Relaxed structures from a DFT study of these cases:
- bulk polar (Pca21) Hf0.5Zr0.5O2; ordered alloy, stress-free
- bulk hcp Ru; stress-free
- a shorted capacitor of polar (Pca21) Hf0.5Zr0.5O2 (111) between Ru(0001) electrodes; 6 cation planes thick, ordered alloy, hcp Ru strained to fit the film, abrupt single-domain model

They can include metastable forms, forms that only their symmetry keeps from distorting, and reference structures, such as a clean host or a free molecule. Many lattices were held, and may come from another functional. Learned potentials proposed many of the starting structures, and made any amorphous part.

A periodic stack of film and electrode (12 Hf, 47 O, 42 Ru and 12 Zr atoms), relaxed in r2SCAN+rVV10 with its third lattice vector free:
113
Lattice="-3.4862 6.227 0 -7.2698 0 0 2.1604 1.6179 30.7627" pbc="T T T"
Hf -8.543 3.332 0.035
O -6.731 4.27 0.156
O -3.334 2.058 0.599
O -8.681 5.778 0.685
O -4.628 5.689 0.768
O -7.008 1.888 0.947
O -8.895 3.425 2.083
O -4.742 3.507 2.119
O -3.117 0.159 2.2
Hf -3.257 2.131 2.716
Zr -8.447 5.415 2.847
Zr -6.876 2.322 2.882
O -5.253 1.19 2.966
Hf -4.996 5.366 2.961
O -1.275 1.272 3.549
O -6.763 4.266 3.459
O -3.049 5.122 3.644
O -3.723 2.533 4.643
O -7.948 5.861 4.949
O -6.557 2.297 5.089
O -5.135 5.442 5.083
O -1.455 3.381 5.608
Hf -6.787 4.287 5.713
Zr -3.246 4.345 5.741
Zr -1.179 1.292 5.818
Hf -4.907 1.34 5.946
O -2.972 6.344 6.341
O -4.923 3.47 6.682
O -2.963 1.022 6.763
O -7.327 4.7 7.588
O -0.597 1.835 7.812
O -2.779 4.354 7.919
O -5.118 1.311 8.055
O -4.944 5.514 8.556
Hf -3.014 6.372 8.599
Zr -6.759 6.429 8.733
Zr -4.658 3.407 8.794
Hf -1.148 3.461 8.919
O -2.934 2.222 9.32
O -6.461 3.205 9.721
O -8.495 5.556 9.656
O -0.106 0.64 10.479
O -4.02 4.007 10.725
O -6.287 6.423 10.884
O -1.32 3.442 11.047
O -4.944 1.397 11.486
Hf -3.007 2.255 11.525
Zr -6.77 2.299 11.657
Zr -8.127 5.496 11.768
Hf -4.612 5.572 11.889
O -6.356 4.322 12.314
O -1.265 1.441 12.599
O -2.666 5.446 12.696
O -3.689 2.909 13.286
O -7.414 6.139 13.689
O -6.349 2.286 13.804
O -4.783 5.602 14.073
O -1.115 3.635 14.31
Hf -6.489 4.373 14.501
Zr -2.989 4.372 14.638
Zr -0.824 1.406 14.698
Hf -4.645 1.477 14.717
O -2.498 6.457 15.289
O -2.723 1.807 15.375
O -4.802 3.493 15.427
Ru -9.17 6.758 17.346
Ru -2.886 1.505 17.403
Ru -0.351 2.446 17.444
Ru -5.003 3.342 17.448
Ru -7.059 5.047 17.421
Ru -2.326 4.185 17.498
Ru -4.419 5.95 17.473
Ru -4.524 1.779 19.422
Ru -1.888 2.668 19.497
Ru -6.561 3.591 19.496
Ru -3.919 4.46 19.499
Ru -1.306 5.358 19.5
Ru -5.973 6.231 19.475
Ru -3.344 7.142 19.471
Ru -2.975 1.502 21.571
Ru -0.34 2.393 21.581
Ru -4.993 3.266 21.577
Ru -2.379 4.165 21.584
Ru -7.035 5.062 21.593
Ru -4.413 5.951 21.587
Ru -1.792 6.851 21.578
Ru -4.516 1.785 23.716
Ru -1.888 2.685 23.725
Ru -6.556 3.566 23.725
Ru -3.921 4.458 23.724
Ru -1.313 5.336 23.724
Ru -5.966 6.223 23.711
Ru -3.353 7.136 23.718
Ru -2.927 1.485 25.784
Ru -5.003 3.291 25.792
Ru -2.364 4.173 25.843
Ru -4.421 5.946 25.834
Ru -1.826 6.818 25.796
Ru -0.369 2.37 25.855
Ru -7.032 5.058 25.851
Ru -4.528 1.745 27.714
Ru 0.75 3.506 27.875
Ru -3.917 4.422 27.866
Ru -1.271 5.441 27.93
Ru -5.931 6.242 27.874
Ru -3.383 7.088 27.889
Ru -1.989 2.635 27.959
O -3.245 3.393 29.642
O 0.803 3.112 29.905
O -0.874 5.864 30.068
Hf -4.656 1.871 30.41
Zr -0.858 1.74 30.65
Zr -2.655 5.061 30.753
